Relaxed structures: Fm-3m K2Pt(110) on I-42d CuInS2(110)

2 cells of K2Pt(110) on 2 of CuInS2(110), with [001] along [1-10]; the film is strained by +4.7% and +3.7% in the plane and −4.0% along its normal. The learned potential PET-MAD placed the film on the substrate, for up to three pairs of terminations. DFT then relaxed up to 6 Å on each side of the interface, with the rest of the substrate held and the rest of the film rigid, and the same atoms of each slab alone.

The interface (24 Cu, 24 In, 36 K, 18 Pt and 48 S atoms), relaxed in r2SCAN+rVV10:
150
Lattice="4.4591 6.3681 0 -9.0945 6.3681 0 0 0 57.6" pbc="T T F"
S 1.046 3.769 6.762
S -1.272 10.137 6.762
S -1.075 0.843 6.886
S -3.393 7.211 6.886
In -5.427 5.997 7.495
In 1.35 5.997 7.495
Cu -0.854 2.984 7.562
Cu -3.172 9.352 7.562
Cu -4.719 3.312 8.744
Cu 2.058 3.312 8.744
S -2.435 3.916 8.831
S -4.753 10.284 8.831
In -9.027 6.399 8.911
In -2.251 6.399 8.911
S -6.765 7.344 9.051
S 0.012 7.344 9.051
S -5.639 4.064 10.737
S 1.138 4.064 10.737
In -1.183 3.179 10.846
Cu -5.688 6.367 10.846
Cu 1.089 6.367 10.846
In -3.501 9.547 10.846
S -3.504 7.072 10.971
S 3.273 7.072 10.971
S -6.908 7.072 12.683
S -0.131 7.072 12.683
Cu 0 0 12.796
In -4.547 3.184 12.796
In 2.229 3.184 12.796
Cu -2.318 6.368 12.796
S -2.231 4.072 12.909
S -4.549 10.441 12.909
S -1.072 0.888 14.626
S -3.39 7.256 14.626
Cu -1.159 3.184 14.739
In -5.706 6.368 14.739
In 1.071 6.368 14.739
Cu -3.477 9.552 14.739
S 1.028 3.888 14.852
S -1.29 10.256 14.852
S -2.36 3.888 16.57
S -4.678 10.256 16.57
In 0 0 16.683
Cu -4.547 3.184 16.683
Cu 2.23 3.184 16.683
In -2.318 6.368 16.683
S -6.778 7.256 16.796
S -0.001 7.257 16.796
S -5.619 4.072 18.513
S 1.157 4.073 18.513
In -1.159 3.184 18.626
Cu -5.706 6.368 18.626
Cu 1.071 6.368 18.626
In -3.477 9.552 18.626
S -3.519 7.072 18.739
S 3.257 7.072 18.739
S -6.908 7.072 20.457
S -0.131 7.072 20.457
Cu 0 0 20.57
In -4.547 3.184 20.57
In 2.23 3.184 20.57
Cu -2.318 6.368 20.57
S -2.231 4.072 20.683
S -4.549 10.441 20.683
S -1.072 0.888 22.4
S -3.39 7.256 22.4
Cu -1.159 3.184 22.513
In -5.706 6.368 22.513
In 1.071 6.368 22.513
Cu -3.477 9.552 22.513
S 1.028 3.888 22.626
S -1.29 10.256 22.626
S -2.36 3.881 24.338
S -4.725 10.257 24.282
In -9.081 6.368 24.44
Cu -4.561 3.244 24.509
In -2.329 6.349 24.454
S -0.033 7.302 24.521
Cu -6.892 9.492 24.465
S -6.76 7.21 24.606
Cu 1.078 6.297 26.241
In -3.412 9.522 26.244
S 1.148 4.023 26.283
S -5.58 4.084 26.391
In -1.215 3.254 26.454
S -3.607 7.05 26.496
S 3.22 7.117 26.463
Cu -5.891 6.394 26.626
Cu -8.647 6.29 27.679
Cu -2.026 6.128 27.781
S 0.043 6.801 28.173
S -4.409 10.491 28.241
In 2.259 3.457 28.462
S -2.456 4.005 28.495
S -6.883 7.312 28.482
In -0.351 9.213 28.462
K 2.566 7.624 29.899
K -4.444 7.92 30.218
K -7.17 5.065 30.615
Pt 2.656 4.555 30.749
K -0.432 5.121 30.694
Pt -1.404 8.607 30.718
Pt -1.281 3.169 33.09
Pt -5.764 6.431 33.109
K 4.184 6.426 33.126
K 1.939 2.931 33.237
K -4.455 3.42 33.159
K -2.517 6.496 33.17
Pt 3.221 4.831 35.635
K -0.149 4.863 35.631
K -4.696 8.047 35.631
Pt -1.327 8.015 35.635
K 2.035 7.982 35.631
K -2.512 11.166 35.631
K -0.105 0.087 38.176
Pt -1.282 3.239 38.179
K 2.08 3.206 38.176
K -4.652 3.271 38.176
Pt -5.83 6.423 38.179
K -2.468 6.39 38.176
Pt 3.221 4.831 40.724
K -0.149 4.863 40.72
K -4.696 8.047 40.72
Pt -1.327 8.015 40.724
K 2.035 7.982 40.721
K -2.512 11.166 40.721
K -0.105 0.087 43.265
Pt -1.282 3.239 43.269
K 2.08 3.206 43.266
K -4.652 3.271 43.265
Pt -5.83 6.423 43.269
K -2.468 6.39 43.266
Pt 3.221 4.831 45.814
K -0.149 4.863 45.81
K -4.696 8.047 45.81
Pt -1.327 8.015 45.814
K 2.035 7.982 45.811
K -2.512 11.166 45.811
K -0.091 0.108 48.304
K 2.068 3.185 48.3
K -4.638 3.292 48.304
K -2.479 6.369 48.3
Pt -1.288 3.236 48.434
Pt -5.835 6.42 48.434
Pt 3.217 4.827 50.69
Pt -1.33 8.011 50.69
K -0.066 4.976 50.84
K 1.961 7.866 50.842
K -4.613 8.16 50.84
K -2.586 11.05 50.842

The strained slab of Fm-3m K2Pt(110) alone (36 K and 18 Pt atoms), relaxed in r2SCAN+rVV10:
54
Lattice="4.4591 6.3681 0 -9.0945 6.3681 0 0 0 33.6" pbc="T T F"
K -0.064 4.99 6.698
K 1.954 7.895 6.676
K -4.627 8.169 6.686
K -2.591 11.058 6.69
Pt 3.21 4.832 6.847
Pt -1.332 8.024 6.846
Pt -1.298 3.242 9.101
Pt -5.843 6.429 9.098
K -0.1 0.122 9.226
K 2.055 3.178 9.231
K -4.632 3.306 9.232
K -2.495 6.371 9.22
Pt 3.207 4.833 11.717
K -0.162 4.865 11.713
K -4.71 8.049 11.713
Pt -1.34 8.017 11.717
K 2.022 7.984 11.714
K -2.525 11.168 11.714
K -0.118 0.089 14.258
Pt -1.296 3.241 14.262
K 2.066 3.208 14.258
K -4.665 3.273 14.258
Pt -5.843 6.425 14.262
K -2.481 6.392 14.258
Pt 3.207 4.833 16.806
K -0.162 4.865 16.803
K -4.71 8.049 16.803
Pt -1.34 8.017 16.806
K 2.022 7.984 16.803
K -2.525 11.168 16.803
K -0.118 0.089 19.347
K 2.066 3.208 19.348
K -4.665 3.273 19.347
K -2.481 6.392 19.348
Pt -1.296 3.241 19.351
Pt -5.843 6.425 19.351
Pt 3.207 4.833 21.896
K -0.162 4.865 21.892
K -4.71 8.049 21.892
Pt -1.34 8.017 21.896
K 2.022 7.984 21.893
K -2.525 11.168 21.893
K -0.104 0.11 24.386
K 2.055 3.187 24.382
K -4.651 3.294 24.386
K -2.493 6.371 24.382
Pt -1.301 3.239 24.516
Pt -5.848 6.423 24.516
Pt 3.204 4.829 26.773
Pt -1.344 8.013 26.773
K -0.079 4.978 26.922
K 1.948 7.868 26.924
K -4.627 8.162 26.922
K -2.6 11.052 26.924
